Relaxed surfaces of LaSrPt6P2 (P4mm)

Miller indices refer to the conventional cell with roughly a = 5.8 Å, c = 5.5 Å. A slab's termination, or an adsorbate's site, needn't be the most stable one. Unless it was free, the lattice is the bulk crystal's, which may come from another functional.

A (201) slab (3 La, 6 P, 18 Pt and 3 Sr atoms), relaxed in RPBE with the first 12 atoms held:
30
Lattice="5.9203 0 0 0 12.4254 0 0 0 21.9369" pbc="T T F"
P 2.96 8.328 6.549
P 0 2.123 6.578
Sr 2.96 3.556 7.129
Pt 1.41 0.452 7.424
Pt 4.511 0.452 7.424
Pt 1.518 6.707 7.408
Pt 4.402 6.707 7.408
La 0 9.821 7.408
Pt 2.96 10.403 7.511
Pt 0 4.171 7.586
P 2.96 0.639 9.173
P 0 6.852 9.173
La 0 2.054 9.901
Pt 1.487 5.121 9.897
Pt 4.433 5.121 9.897
Sr 2.96 8.235 9.869
Pt 1.462 11.333 9.904
Pt 4.458 11.333 9.904
Pt 2.96 2.615 10.24
Pt 0 8.845 10.237
P 2.96 5.252 11.879
P 0 11.429 11.91
Pt 1.337 3.597 12.338
Pt 4.583 3.597 12.338
Pt 1.601 9.744 12.375
Pt 4.319 9.744 12.375
La 0 6.676 12.451
Sr 2.96 0.429 12.72
Pt 0 1.189 12.725
Pt 2.96 7.372 12.809

A (201) slab (3 La, 6 P, 18 Pt and 3 Sr atoms), relaxed in RPBE with the first 18 atoms held:
30
Lattice="5.9203 0 0 0 12.4254 0 0 0 21.9369" pbc="T T F"
Pt 2.96 7.359 6.613
Sr 2.96 0.422 6.719
Pt 0 1.174 6.704
La 0 6.668 6.98
Pt 1.605 9.738 7.049
Pt 4.315 9.738 7.049
Pt 1.333 3.586 7.079
Pt 4.588 3.586 7.079
P 2.96 5.236 7.547
P 0 11.415 7.531
Pt 2.96 2.654 9.173
Pt 0 8.867 9.173
La 0 1.981 9.537
Pt 1.466 5.093 9.518
Pt 4.454 5.093 9.518
Pt 1.466 11.319 9.543
Pt 4.454 11.319 9.543
Sr 2.96 8.168 9.551
P 2.96 0.648 10.214
P 0 6.86 10.23
Pt 0 4.166 11.848
Pt 2.96 10.4 11.923
Pt 1.418 0.451 11.99
Pt 4.502 0.451 11.99
Pt 1.511 6.707 12.011
Pt 4.409 6.707 12.011
La 0 9.817 12.03
Sr 2.96 3.554 12.306
P 0 2.109 12.844
P 2.96 8.317 12.875

A (201) slab with O added as an adsorbate (3 La, 1 O, 6 P, 18 Pt and 3 Sr atoms), relaxed in RPBE with the first 18 atoms held:
31
Lattice="5.9203 0 0 0 12.4254 0 0 0 21.9369" pbc="T T F"
Pt 2.96 7.359 6.613
Sr 2.96 0.422 6.719
Pt 0 1.174 6.704
La 0 6.668 6.98
Pt 1.605 9.738 7.049
Pt 4.315 9.738 7.049
Pt 1.333 3.586 7.079
Pt 4.588 3.586 7.079
P 2.96 5.236 7.547
P 0 11.415 7.531
Pt 2.96 2.654 9.173
Pt 0 8.867 9.173
La 0 1.981 9.537
Pt 1.466 5.093 9.518
Pt 4.454 5.093 9.518
Pt 1.466 11.319 9.543
Pt 4.454 11.319 9.543
Sr 2.96 8.168 9.551
P 2.959 0.647 10.218
P 0 6.863 10.225
Pt 0.002 4.034 11.798
Pt 2.96 10.382 11.91
Pt 1.378 0.478 11.979
Pt 4.538 0.476 11.977
Pt 1.525 6.683 11.988
Pt 4.396 6.684 11.988
La 0 9.839 12.031
Sr 2.963 3.562 12.457
P 2.96 8.295 12.863
P 5.915 2.068 13.033
O 5.897 2.339 14.533

A (201) slab with O added as an adsorbate (3 La, 1 O, 6 P, 18 Pt and 3 Sr atoms), relaxed in RPBE with the first 18 atoms held:
31
Lattice="5.9203 0 0 0 12.4254 0 0 0 21.9369" pbc="T T F"
Pt 2.96 7.359 6.613
Sr 2.96 0.422 6.719
Pt 0 1.174 6.704
La 0 6.668 6.98
Pt 1.605 9.738 7.049
Pt 4.315 9.738 7.049
Pt 1.333 3.586 7.079
Pt 4.588 3.586 7.079
P 2.96 5.236 7.547
P 0 11.415 7.531
Pt 2.96 2.654 9.173
Pt 0 8.867 9.173
La 0 1.981 9.537
Pt 1.466 5.093 9.518
Pt 4.454 5.093 9.518
Pt 1.466 11.319 9.543
Pt 4.454 11.319 9.543
Sr 2.96 8.168 9.551
P 2.97 0.648 10.204
P 5.87 6.879 10.272
Pt 0.015 4.148 11.837
Pt 3.057 10.372 11.818
Pt 1.577 6.638 11.909
Pt 1.443 0.445 11.983
Pt 4.523 0.451 11.982
Pt 4.327 6.756 12.068
Sr 2.979 3.539 12.321
La 0.089 9.724 12.311
P 0.03 2.094 12.834
P 2.718 8.381 12.924
O 1.707 8.887 14.051

A (201) slab with CO added as an adsorbate (1 C, 3 La, 1 O, 6 P, 18 Pt and 3 Sr atoms), relaxed in RPBE with the first 12 atoms held:
32
Lattice="5.9203 0 0 0 12.4254 0 0 0 21.9369" pbc="T T F"
P 2.96 8.328 6.549
P 0 2.123 6.578
Sr 2.96 3.556 7.129
Pt 1.41 0.452 7.424
Pt 4.511 0.452 7.424
Pt 1.518 6.707 7.408
Pt 4.402 6.707 7.408
La 0 9.821 7.408
Pt 2.96 10.403 7.511
Pt 0 4.171 7.586
P 2.96 0.639 9.173
P 0 6.852 9.173
La 0 2.088 9.89
Pt 1.502 5.117 9.879
Pt 4.418 5.117 9.879
Sr 2.96 8.237 9.867
Pt 1.444 11.335 9.885
Pt 4.477 11.335 9.885
Pt 2.96 2.621 10.235
Pt 0 8.837 10.273
P 2.96 5.254 11.878
P 0 11.526 11.873
Pt 1.35 3.602 12.37
Pt 4.571 3.602 12.37
La 0 6.49 12.383
Pt 1.583 9.823 12.394
Pt 4.336 9.824 12.393
Pt 0 1.239 12.745
Sr 2.96 0.535 12.775
Pt 2.961 7.389 12.824
C 2.961 9.346 13.894
O 2.96 9.545 15.082
